Relaxed structures from a DFT study of CNC(CH2)NC adsorbed on Ru(0001) precovered with 9.8 O per nm²

They can include metastable forms and reference structures, such as a clean host or a free molecule. Learned potentials proposed many of the starting structures, and made any amorphous part.

A slab (C4H2N2O10Ru64), relaxed in rev-vdW-DF2 with the first 32 atoms held:
82
Lattice="10.8425 0 0 -5.4212 9.3898 0 0 0 25" pbc="T T F"
Ru 0 1.565 6
Ru 2.711 1.565 6
Ru 5.421 1.565 6
Ru 8.132 1.565 6
Ru -1.355 3.912 6
Ru 1.355 3.912 6
Ru 4.066 3.912 6
Ru 6.777 3.912 6
Ru -2.711 6.26 6
Ru 0 6.26 6
Ru 2.711 6.26 6
Ru 5.421 6.26 6
Ru -4.066 8.607 6
Ru -1.355 8.607 6
Ru 1.355 8.607 6
Ru 4.066 8.607 6
Ru 1.355 0.783 8.138
Ru 4.066 0.783 8.138
Ru 6.777 0.783 8.138
Ru 9.487 0.783 8.138
Ru 0 3.13 8.138
Ru 2.711 3.13 8.138
Ru 5.421 3.13 8.138
Ru 8.132 3.13 8.138
Ru -1.355 5.477 8.138
Ru 1.355 5.477 8.138
Ru 4.066 5.477 8.138
Ru 6.777 5.477 8.138
Ru -2.711 7.825 8.138
Ru 0 7.825 8.138
Ru 2.711 7.825 8.138
Ru 5.421 7.825 8.138
Ru 6.781 3.903 10.249
Ru 0.025 1.586 10.266
Ru 2.701 1.582 10.261
Ru 5.423 1.576 10.299
Ru 8.112 1.591 10.267
Ru -1.368 3.91 10.255
Ru 1.366 3.903 10.259
Ru 4.047 3.91 10.268
Ru -2.725 6.259 10.321
Ru -0.01 6.273 10.258
Ru 2.714 6.261 10.299
Ru 5.411 6.267 10.251
Ru -4.078 8.611 10.256
Ru -1.346 8.599 10.257
Ru 1.355 8.613 10.256
Ru 4.079 8.581 10.264
Ru 1.319 0.781 12.431
Ru 4.082 0.793 12.422
Ru 6.762 0.801 12.415
Ru 9.503 0.789 12.365
Ru -0.013 3.106 12.427
Ru 5.444 3.092 12.44
Ru -1.38 5.495 12.427
Ru 1.375 5.479 12.423
Ru 4.039 5.514 12.442
Ru 6.787 5.48 12.443
Ru -2.706 7.798 12.427
Ru 2.722 7.805 12.414
Ru 2.704 3.131 12.46
Ru 8.121 3.1 12.509
Ru -0.011 7.82 12.451
Ru 5.389 7.833 12.509
O 2.704 1.549 13.649
O 4.081 3.917 13.643
O 1.37 8.613 13.635
O -1.349 3.942 13.67
O 1.341 3.91 13.661
O 6.764 3.921 13.701
O 0.011 6.249 13.655
O 5.426 6.24 13.693
O -4.036 8.592 13.672
O -1.355 8.619 13.661
C 8.284 1.546 13.836
C 4.13 8.749 13.839
N 8.179 1.415 15.085
N 3.963 8.723 15.087
C 8.699 0.328 15.779
C 8.542 0.238 17.128
H 8.006 1.019 17.662
H 3.529 8.775 17.664

A slab (C4H2N2O10Ru64), relaxed in rev-vdW-DF2 with the first 32 atoms held:
82
Lattice="10.8425 0 0 -5.4212 9.3898 0 0 0 25" pbc="T T F"
Ru 0 1.565 6
Ru 2.711 1.565 6
Ru 5.421 1.565 6
Ru 8.132 1.565 6
Ru -1.355 3.912 6
Ru 1.355 3.912 6
Ru 4.066 3.912 6
Ru 6.777 3.912 6
Ru -2.711 6.26 6
Ru 0 6.26 6
Ru 2.711 6.26 6
Ru 5.421 6.26 6
Ru -4.066 8.607 6
Ru -1.355 8.607 6
Ru 1.355 8.607 6
Ru 4.066 8.607 6
Ru 1.355 0.783 8.138
Ru 4.066 0.783 8.138
Ru 6.777 0.783 8.138
Ru 9.487 0.783 8.138
Ru 0 3.13 8.138
Ru 2.711 3.13 8.138
Ru 5.421 3.13 8.138
Ru 8.132 3.13 8.138
Ru -1.355 5.477 8.138
Ru 1.355 5.477 8.138
Ru 4.066 5.477 8.138
Ru 6.777 5.477 8.138
Ru -2.711 7.825 8.138
Ru 0 7.825 8.138
Ru 2.711 7.825 8.138
Ru 5.421 7.825 8.138
Ru 8.144 1.557 10.227
Ru 0.004 6.252 10.242
Ru 5.414 6.269 10.246
Ru -1.331 8.616 10.245
Ru -0.02 1.544 10.261
Ru 5.424 1.549 10.264
Ru 2.692 1.574 10.255
Ru -1.372 3.916 10.295
Ru 1.374 3.931 10.286
Ru 4.043 3.922 10.274
Ru 6.802 3.917 10.269
Ru -2.703 6.239 10.251
Ru 2.699 6.236 10.288
Ru -4.1 8.634 10.275
Ru 1.349 8.611 10.287
Ru 4.074 8.628 10.263
Ru 5.402 3.149 12.326
Ru 1.361 0.749 12.409
Ru 4.14 0.719 12.41
Ru 6.679 0.762 12.423
Ru 0.005 3.133 12.419
Ru 8.096 3.189 12.445
Ru -1.425 5.471 12.402
Ru 6.848 5.472 12.391
Ru -2.741 7.848 12.351
Ru 2.718 7.814 12.421
Ru 5.455 7.841 12.411
Ru -0.01 7.928 12.419
Ru 9.466 0.792 12.474
Ru 2.735 3.123 12.513
Ru 1.33 5.496 12.488
Ru 4.074 5.456 12.511
O 2.762 1.448 13.639
O 8.024 1.593 13.645
O -0.104 6.32 13.625
O 5.536 6.264 13.645
O 0.011 1.572 13.656
O 4.21 3.828 13.712
O 1.289 3.917 13.695
O 2.674 6.315 13.701
O 4.07 8.593 13.658
O 5.408 0.005 13.819
C 8.109 4.528 13.939
C -2.726 7.423 14.223
N 8.116 4.651 15.182
N -2.724 7.009 15.348
C -2.723 5.765 15.992
C -2.716 5.679 17.34
H -2.713 4.701 17.814
H -2.714 6.582 17.944

A slab (C4H2N2O10Ru64), relaxed in rev-vdW-DF2 with the first 32 atoms held:
82
Lattice="10.8425 0 0 -5.4212 9.3898 0 0 0 25" pbc="T T F"
Ru 0 1.565 6
Ru 2.711 1.565 6
Ru 5.421 1.565 6
Ru 8.132 1.565 6
Ru -1.355 3.912 6
Ru 1.355 3.912 6
Ru 4.066 3.912 6
Ru 6.777 3.912 6
Ru -2.711 6.26 6
Ru 0 6.26 6
Ru 2.711 6.26 6
Ru 5.421 6.26 6
Ru -4.066 8.607 6
Ru -1.355 8.607 6
Ru 1.355 8.607 6
Ru 4.066 8.607 6
Ru 1.355 0.783 8.138
Ru 4.066 0.783 8.138
Ru 6.777 0.783 8.138
Ru 9.487 0.783 8.138
Ru 0 3.13 8.138
Ru 2.711 3.13 8.138
Ru 5.421 3.13 8.138
Ru 8.132 3.13 8.138
Ru -1.355 5.477 8.138
Ru 1.355 5.477 8.138
Ru 4.066 5.477 8.138
Ru 6.777 5.477 8.138
Ru -2.711 7.825 8.138
Ru 0 7.825 8.138
Ru 2.711 7.825 8.138
Ru 5.421 7.825 8.138
Ru -0.003 6.275 10.233
Ru 5.421 6.27 10.23
Ru 8.126 1.541 10.254
Ru -0.011 1.552 10.255
Ru 2.707 1.565 10.261
Ru 5.431 1.553 10.256
Ru -1.361 3.918 10.294
Ru 1.359 3.912 10.26
Ru 4.061 3.917 10.259
Ru 6.779 3.917 10.295
Ru -2.712 6.239 10.251
Ru 2.708 6.253 10.336
Ru -4.101 8.621 10.273
Ru -1.326 8.618 10.272
Ru 1.338 8.615 10.258
Ru 4.074 8.612 10.259
Ru 1.368 0.746 12.419
Ru 4.056 0.746 12.416
Ru 0.005 3.128 12.424
Ru 5.417 3.127 12.422
Ru -1.422 5.473 12.402
Ru 1.354 5.475 12.421
Ru 4.07 5.477 12.418
Ru 6.842 5.473 12.406
Ru -0.011 7.832 12.403
Ru 2.708 7.797 12.427
Ru 5.43 7.827 12.401
Ru -2.712 7.862 12.358
Ru 6.755 0.795 12.481
Ru 9.505 0.796 12.476
Ru 2.71 3.171 12.503
Ru 8.134 3.21 12.451
O -0.059 6.252 13.628
O 5.482 6.252 13.632
O 2.714 1.474 13.662
O 0.038 1.564 13.668
O 5.384 1.566 13.674
O 8.134 1.641 13.666
O 1.304 3.964 13.696
O 4.117 3.965 13.694
O 1.336 8.55 13.674
O 4.086 8.55 13.669
C 8.128 4.548 13.939
C -2.706 7.42 14.225
N 8.134 4.658 15.184
N -2.706 7.015 15.355
C -2.703 5.77 15.996
C -2.693 5.682 17.344
H -2.688 4.704 17.817
H -2.686 6.584 17.95

A slab (C4H2N2O10Ru64), relaxed in rev-vdW-DF2 with the first 32 atoms held:
82
Lattice="10.8425 0 0 -5.4212 9.3898 0 0 0 25" pbc="T T F"
Ru 0 1.565 6
Ru 2.711 1.565 6
Ru 5.421 1.565 6
Ru 8.132 1.565 6
Ru -1.355 3.912 6
Ru 1.355 3.912 6
Ru 4.066 3.912 6
Ru 6.777 3.912 6
Ru -2.711 6.26 6
Ru 0 6.26 6
Ru 2.711 6.26 6
Ru 5.421 6.26 6
Ru -4.066 8.607 6
Ru -1.355 8.607 6
Ru 1.355 8.607 6
Ru 4.066 8.607 6
Ru 1.355 0.783 8.138
Ru 4.066 0.783 8.138
Ru 6.777 0.783 8.138
Ru 9.487 0.783 8.138
Ru 0 3.13 8.138
Ru 2.711 3.13 8.138
Ru 5.421 3.13 8.138
Ru 8.132 3.13 8.138
Ru -1.355 5.477 8.138
Ru 1.355 5.477 8.138
Ru 4.066 5.477 8.138
Ru 6.777 5.477 8.138
Ru -2.711 7.825 8.138
Ru 0 7.825 8.138
Ru 2.711 7.825 8.138
Ru 5.421 7.825 8.138
Ru 0.018 1.579 10.248
Ru -1.373 3.925 10.244
Ru 2.723 6.259 10.244
Ru -4.064 8.594 10.232
Ru 2.706 1.56 10.278
Ru 5.426 1.591 10.272
Ru 8.112 1.594 10.29
Ru 1.35 3.905 10.267
Ru 4.085 3.92 10.254
Ru 6.77 3.902 10.266
Ru -2.707 6.279 10.258
Ru -0.028 6.261 10.29
Ru 5.398 6.265 10.313
Ru -1.378 8.6 10.255
Ru 1.364 8.609 10.25
Ru 4.067 8.577 10.265
Ru 1.324 5.493 12.347
Ru 4.068 0.786 12.417
Ru 9.461 0.763 12.36
Ru 1.342 0.875 12.429
Ru 0.087 3.103 12.426
Ru 2.618 3.068 12.42
Ru -1.293 5.468 12.418
Ru 4.045 5.49 12.433
Ru 6.754 5.47 12.429
Ru -0.021 7.799 12.403
Ru 6.78 0.795 12.467
Ru 5.41 3.13 12.483
Ru -2.72 7.829 12.46
Ru 2.733 7.791 12.457
Ru 5.406 7.842 12.453
Ru 8.167 3.107 12.554
O 3.979 3.912 13.629
O -2.699 6.234 13.636
O 1.329 8.547 13.642
O 5.369 1.557 13.688
O -1.201 3.949 13.684
O 6.741 3.969 13.709
O 2.607 6.177 13.667
O -1.352 8.61 13.653
O -4.077 8.662 13.652
O 1.342 2.342 13.819
C 4.147 8.688 13.847
C 8.353 1.56 13.889
N 8.329 1.438 15.138
N 4.044 8.722 15.098
C 8.857 0.35 15.821
C 8.787 0.284 17.178
H 8.303 1.084 17.733
H 3.785 8.819 17.701

A slab (C4H2N2O10Ru64), relaxed in rev-vdW-DF2 with the first 32 atoms held:
82
Lattice="10.8425 0 0 -5.4212 9.3898 0 0 0 25" pbc="T T F"
Ru 0 1.565 6
Ru 2.711 1.565 6
Ru 5.421 1.565 6
Ru 8.132 1.565 6
Ru -1.355 3.912 6
Ru 1.355 3.912 6
Ru 4.066 3.912 6
Ru 6.777 3.912 6
Ru -2.711 6.26 6
Ru 0 6.26 6
Ru 2.711 6.26 6
Ru 5.421 6.26 6
Ru -4.066 8.607 6
Ru -1.355 8.607 6
Ru 1.355 8.607 6
Ru 4.066 8.607 6
Ru 1.355 0.783 8.138
Ru 4.066 0.783 8.138
Ru 6.777 0.783 8.138
Ru 9.487 0.783 8.138
Ru 0 3.13 8.138
Ru 2.711 3.13 8.138
Ru 5.421 3.13 8.138
Ru 8.132 3.13 8.138
Ru -1.355 5.477 8.138
Ru 1.355 5.477 8.138
Ru 4.066 5.477 8.138
Ru 6.777 5.477 8.138
Ru -2.711 7.825 8.138
Ru 0 7.825 8.138
Ru 2.711 7.825 8.138
Ru 5.421 7.825 8.138
Ru 0.031 1.585 10.242
Ru 8.11 1.581 10.236
Ru 1.371 3.911 10.238
Ru 1.36 8.603 10.241
Ru 4.071 8.568 10.245
Ru 2.709 1.585 10.252
Ru 5.408 1.58 10.29
Ru -1.359 3.898 10.302
Ru 4.052 3.906 10.263
Ru 6.768 3.916 10.259
Ru -2.733 6.257 10.272
Ru 0.013 6.268 10.255
Ru 2.708 6.269 10.31
Ru 5.418 6.261 10.262
Ru -4.069 8.598 10.261
Ru -1.354 8.593 10.284
Ru 6.759 0.782 12.33
Ru 9.502 0.821 12.296
Ru 1.346 0.758 12.406
Ru 4.089 0.806 12.413
Ru 5.443 3.07 12.427
Ru 8.189 3.056 12.432
Ru -1.361 5.476 12.419
Ru 1.353 5.458 12.412
Ru 4.047 5.516 12.44
Ru -0.083 3.093 12.451
Ru 2.701 3.128 12.461
Ru 6.797 5.45 12.516
Ru -2.723 7.805 12.521
Ru 0.042 7.83 12.47
Ru 2.724 7.845 12.467
Ru 5.377 7.848 12.513
O 2.704 1.548 13.642
O 4.085 3.92 13.645
O 6.831 3.763 13.669
O 1.291 3.896 13.651
O -2.662 6.19 13.725
O 0.036 6.215 13.661
O 5.368 6.253 13.711
O -4.097 8.652 13.71
O -1.305 8.665 13.658
O 1.39 8.711 13.674
C 4.057 8.864 13.838
C 9.537 2.123 13.889
N 9.511 1.986 15.136
N 4.042 8.965 15.089
C 9.453 0.765 15.809
C 9.403 0.747 17.169
H 9.403 1.683 17.721
H 3.941 9.186 17.695
